Relaxed surfaces of Bi12SiO20 (I23)

Miller indices refer to the conventional cell with roughly a = 10.1 Å. A slab's termination, or an adsorbate's site, needn't be the most stable one. Unless it was free, the lattice is the bulk crystal's, which may come from another functional.

A (310) slab (48 Bi, 80 O and 4 Si atoms), relaxed in r2SCAN:
132
Lattice="10.147 0 0 -5.0735 16.0437 0 0 0 29.0632" pbc="T T F"
Bi 6.93 1.733 7.275
O 7.783 3.449 7.97
Bi 0.432 12.809 8.268
O 5.285 1.847 8.498
O 2.428 12.448 8.508
O 8.244 0.894 8.685
O 2.114 6.02 8.711
O -1.784 15.369 8.825
O 1.29 9.201 8.892
Bi -0.447 2.507 9.141
Bi 3.008 7.814 9.211
O 0.915 14.613 9.314
O 5.302 12.441 9.389
O -0.391 11.254 9.481
Bi 2.984 14.735 9.747
Bi 3.257 4.364 9.911
Bi -3.452 14.717 9.853
Bi 4.565 0.547 9.998
Bi 6.708 4.208 10.046
Si 0.306 9.818 10.017
Bi 3.587 11.396 10.051
O 4.568 6.453 10.234
O 2.91 1.994 10.256
Bi 0.212 6.176 10.321
Bi -3.195 11.211 10.437
O -0.812 8.76 10.527
O 8.667 3.674 10.551
O 1.346 4.325 10.726
O -0.015 1.204 10.783
O -2.424 13.142 10.767
O 1.909 7.322 11.003
O 2.821 13.017 11.181
O 1.175 10.35 11.324
O 6.037 2.687 11.485
O 7.085 5.704 11.601
O 2.51 15.653 11.622
O -2.755 15.627 11.746
O 5.329 11.5 11.866
Bi 1.8 1.622 12.043
O 6.418 8.706 12.014
O 4.083 4.349 12.095
Bi 5.25 6.849 12.166
O 3.747 8.965 12.224
O -1.966 10.926 12.324
O -0.117 6.118 12.443
Bi -0.13 12.107 12.39
Bi 8.38 1.365 12.45
Si 5.028 3.142 12.727
Bi 1.788 8.577 12.831
Bi -1.774 8.77 12.771
O 4.082 1.897 13.203
Bi 3.362 13.64 13.222
Bi 8.375 5.008 13.317
O 9.97 0.302 13.438
Bi -3.307 13.924 13.355
Bi 4.957 10.241 13.483
Bi 1.789 4.89 13.584
Bi 0.175 15.518 13.575
O 3.177 11.568 13.748
O -1.335 13.526 13.801
O 2.614 6.761 13.939
O 1.395 13.728 13.867
O 5.936 3.66 13.99
O 0.152 10.868 14.074
O 7.036 0.647 14.158
O 7.574 6.666 14.234
O -2.573 9.378 14.829
O -3.11 15.396 14.906
O 0.152 5.176 14.989
O 2.614 9.283 15.124
O 5.936 12.384 15.073
O 1.395 2.316 15.196
O 8.812 2.517 15.262
O 3.177 4.476 15.315
Bi 0.175 0.525 15.488
Bi 1.789 11.154 15.479
Bi 4.957 5.803 15.58
O -0.177 15.741 15.625
Bi 6.84 2.119 15.708
Bi -1.772 11.036 15.746
Bi 3.362 2.403 15.841
O 4.082 14.147 15.86
Bi 1.788 7.467 16.232
Bi -1.774 7.274 16.292
Si 5.028 12.902 16.336
O -0.117 9.926 16.62
Bi -1.767 14.679 16.613
Bi -0.13 3.937 16.673
O 8.181 5.118 16.739
O 3.747 7.079 16.839
Bi 5.25 9.195 16.897
O 6.418 7.338 17.049
O 4.083 11.695 16.968
Bi 1.8 14.422 17.02
O 5.329 4.544 17.197
O 7.392 0.417 17.317
O 2.51 0.391 17.441
O -3.062 10.34 17.462
O -4.11 13.357 17.578
O 1.175 5.694 17.739
O 2.821 3.027 17.883
O 1.909 8.722 18.06
O 7.723 2.902 18.296
O 1.346 11.719 18.337
O -0.015 14.84 18.281
O -0.812 7.284 18.536
O -1.48 12.369 18.512
Bi 6.952 4.833 18.626
Bi 0.212 9.868 18.742
O 4.568 9.591 18.83
O 2.91 14.049 18.807
Bi 3.587 4.648 19.012
Si 0.306 6.226 19.046
Bi -3.439 11.836 19.017
Bi 4.565 15.496 19.065
Bi 6.694 1.327 19.211
Bi 3.257 11.68 19.152
Bi 2.984 1.309 19.316
O -0.391 4.79 19.582
O 0.915 1.431 19.749
O 5.302 3.603 19.674
Bi 3.008 8.23 19.852
Bi -0.447 13.537 19.922
O 8.363 0.675 20.239
O 1.29 6.843 20.171
O 2.114 10.023 20.352
O -1.903 15.15 20.379
O 2.428 3.596 20.555
O 5.285 14.197 20.565
Bi 0.432 3.234 20.795
O -2.364 12.595 21.093
Bi -3.217 14.311 21.788

A (301) slab (48 Bi, 80 O and 4 Si atoms), relaxed in r2SCAN:
132
Lattice="10.147 0 0 5.0735 16.0437 0 0 0 27.2215" pbc="T T F"
Bi 12.66 8.382 7.264
Bi 6.169 8.689 7.438
O 2.653 6.185 7.54
O 5.457 10.596 7.543
O 3.927 2.278 7.793
O 10.664 7.763 7.794
Bi 3.047 0.291 7.921
Bi 10.614 5.702 7.922
Bi 6.674 0.186 8.038
O 1.196 1.069 8.182
O 5.314 4.564 8.294
O 12.713 14.276 8.271
O 4.443 7.976 8.408
O 8.501 0.989 8.464
Bi 5.584 12.458 8.524
O 7.374 14.044 8.529
Si 4.88 3.078 8.829
O 12.345 9.707 8.876
O 7.33 8.598 9.132
O 6.08 2.056 9.308
Bi 3.777 5.821 9.344
O 10.149 12.362 9.316
Bi 15.022 15.74 9.293
Bi 10.183 10.286 9.488
O 9.072 5.741 9.567
O 11.686 5.279 9.728
O 7.168 11.613 9.677
O 10.658 15.239 9.808
O 3.149 0.52 10.067
Bi 7.137 6.26 10.117
Bi 12.121 13.585 10.122
O 4.027 3.515 10.187
Bi 8.32 13.399 10.251
Bi 1.851 2.438 10.399
Bi 8.46 2.785 10.517
O 4.45 12.288 10.468
O 13.336 15.287 10.771
O 10.216 1.101 10.856
Bi 3.238 9.65 10.888
Bi 6.852 9.822 11.005
O 11.458 10.449 11.226
Bi 4.963 0.574 11.345
O 7.238 4.498 11.422
O 8.831 10.298 11.422
Bi 10.54 5.718 11.521
O 2.632 7.684 11.487
O 6.286 13.958 11.456
O 10.154 3.678 11.686
O 7.774 7.48 11.742
Si 5.217 12.801 11.878
O 7.612 1.832 12.172
O 5.088 5.937 12.318
O 2.589 2.05 12.364
Bi 5.424 3.872 12.489
O 6.036 11.516 12.519
O 2.221 5.117 12.614
O 8.919 15.294 12.671
O 11.561 15.207 12.849
Bi 13.541 15.938 12.752
Bi 10.041 9.043 12.884
O 14.268 13.305 12.974
O 5.343 8.54 13.139
O 13.289 10.284 13.161
Bi 6.973 15.874 13.221
Bi 3.399 6.855 13.262
Bi 12.116 12.072 13.505
Bi 7.042 7.18 13.716
Bi 1.899 3.378 14.001
Bi 8.472 12.398 13.96
O 8.216 8.968 14.06
O 10.416 10.712 14.082
O 9.195 5.948 14.248
Bi 4.968 10.209 14.338
O 6.487 4.046 14.373
Bi 8.467 3.314 14.47
O 3.845 3.959 14.55
O 7.294 14.135 14.607
O 11.109 7.737 14.703
Bi 10.497 15.38 14.732
O 2.589 1.159 14.857
O 10.162 13.316 14.904
O 7.612 1.377 15.049
Si 10.29 6.451 15.343
O 12.848 11.772 15.479
O 5.081 15.575 15.535
O 7.706 11.569 15.734
Bi 5.467 13.534 15.7
O 11.359 5.294 15.766
O 3.757 8.955 15.799
O 12.311 14.754 15.8
Bi 4.963 2.635 15.876
O 6.385 8.804 15.996
Bi 11.925 9.43 16.217
Bi 8.312 9.603 16.333
O 10.216 2.108 16.366
O 8.262 3.965 16.45
Bi 8.46 0.424 16.705
Bi 1.851 0.771 16.823
O 9.524 6.965 16.754
Bi 3.247 5.853 16.971
O 9.101 15.738 17.034
Bi 7.048 5.667 17.1
Bi 12.211 12.992 17.105
O 3.149 2.689 17.154
O 5.585 4.014 17.413
O 12.241 7.639 17.544
O 6.612 13.974 17.493
Bi 5.11 8.967 17.734
O 14.145 13.512 17.654
O 6.08 1.153 17.913
Bi 9.948 3.513 17.929
O 5.076 6.89 17.905
Bi 8.85 13.432 17.877
O 12.403 10.654 18.09
O 7.271 9.546 18.345
Si 4.88 0.131 18.392
O 2.301 5.209 18.692
Bi 10.658 6.794 18.697
O 8.501 2.22 18.757
O 9.517 11.277 18.813
O 10.387 14.688 18.928
O 1.196 2.14 19.04
O 7.64 4.977 18.951
Bi 6.674 3.023 19.184
Bi 3.047 2.918 19.3
Bi 5.54 13.551 19.299
O 3.927 0.931 19.428
O 5.59 11.49 19.428
O 10.53 8.656 19.678
O 7.726 13.067 19.681
Bi 11.243 10.563 19.783
Bi 7.586 10.87 19.957

A (211) slab (36 Bi, 60 O and 3 Si atoms), relaxed in r2SCAN with the first 36 atoms held:
99
Lattice="8.7875 0 0 0 14.35 0 0 0 27.4702" pbc="T T F"
O 0.602 6.336 11.372
Bi 5.916 1.146 11.733
O 6.461 12.461 11.955
Bi 3.061 5.797 12.067
Bi 0.058 8.193 12.128
O 2.168 8.869 12.091
Bi 0.132 13.332 12.075
O 8.026 0.839 12.337
O 4.703 4.346 12.405
O 4.703 10.004 12.405
O 6.409 7.175 12.482
Bi 2.003 2.164 12.736
O 1.774 0 13.163
Bi 6.595 10.717 13.316
Bi 3.666 13.204 13.324
O 2.324 11.622 13.427
O 2.168 4.642 13.544
O 6.623 2.752 13.666
Bi 3.061 9.571 13.83
O 3.694 1.889 13.912
O 0.536 7.175 14.038
O 4.207 7.175 14.038
Si 5.858 7.175 14.038
Bi 0.058 5.011 14.112
O 8.182 12.656 14.052
O 0.765 2.533 14.537
Bi 4.932 3.633 14.492
O 0.602 9.903 14.645
O 5.253 11.597 14.635
O 6.409 5.827 14.817
O 6.409 8.523 14.817
Bi 7.861 1.378 14.887
Bi 0.736 11.954 15.474
O 3.531 13.511 15.515
Bi 0.058 8.321 15.875
O 0.602 5.286 16.098
O 6.638 13.032 7.594
Bi 5.909 0.578 7.762
O 7.889 1.512 7.819
Bi 6.176 6.26 8.02
Bi 0.228 12.998 8.041
O 1.401 11.237 8.149
O 1.668 3.026 8.278
O 5.533 8.14 8.384
O 3.697 0.176 8.453
O 7.985 7.126 8.658
Bi 7.833 9.432 8.69
Bi 3.487 3.107 9.219
O 8.133 4.482 9.341
Bi 0.88 5.874 9.28
Bi 0.009 2.316 9.425
O 3.803 10.097 9.503
O 8.062 11.925 9.605
O 1.296 14.192 9.706
O 5.345 5.561 9.826
O 6.286 0.084 9.889
O 0.69 8.977 9.916
Bi 5.906 12.218 9.874
Si 2.943 14.348 9.857
Bi 1.975 10.788 10.133
O 6.675 9.655 10.446
O 6.287 2.768 10.503
O 2.428 4.381 10.548
Bi 4.825 8.603 10.517
O 3.204 1.486 10.637
O 3.502 13.192 10.841
Bi 6.604 4.748 11.281
Bi 3.146 6.155 16.141
Bi 2.975 1.047 16.227
O 5.173 1.641 16.235
Bi 5.887 12.966 16.152
O 0.701 0.093 16.476
O 7.598 11.472 16.513
O 7.638 2.86 16.591
O 2.159 7.973 16.648
Bi 5.064 9.37 16.872
Bi 6.665 6.042 17.2
O 4.688 7.176 17.301
O 5.222 4.498 17.542
Bi 0.587 3.814 17.666
O 5.199 11.778 17.744
O 7.284 0.179 17.945
O 6.792 9.044 17.922
Bi 6.172 2.108 17.97
O 0.732 9.852 18.037
Si 0.11 14.249 17.999
O 3.523 0.044 18.119
O 2.446 5.432 18.185
Bi 3.043 12.122 18.315
O 0.452 12.733 18.474
O 7.895 4.841 18.636
O 3.642 9.718 18.65
Bi 7.741 10.956 18.561
Bi 2.075 8.432 18.758
O 0.844 0.972 19.014
O 3.546 2.695 19.064
Bi 4.015 4.646 19.295
Bi 2.724 0.655 19.978
O 3.059 12.862 20.227
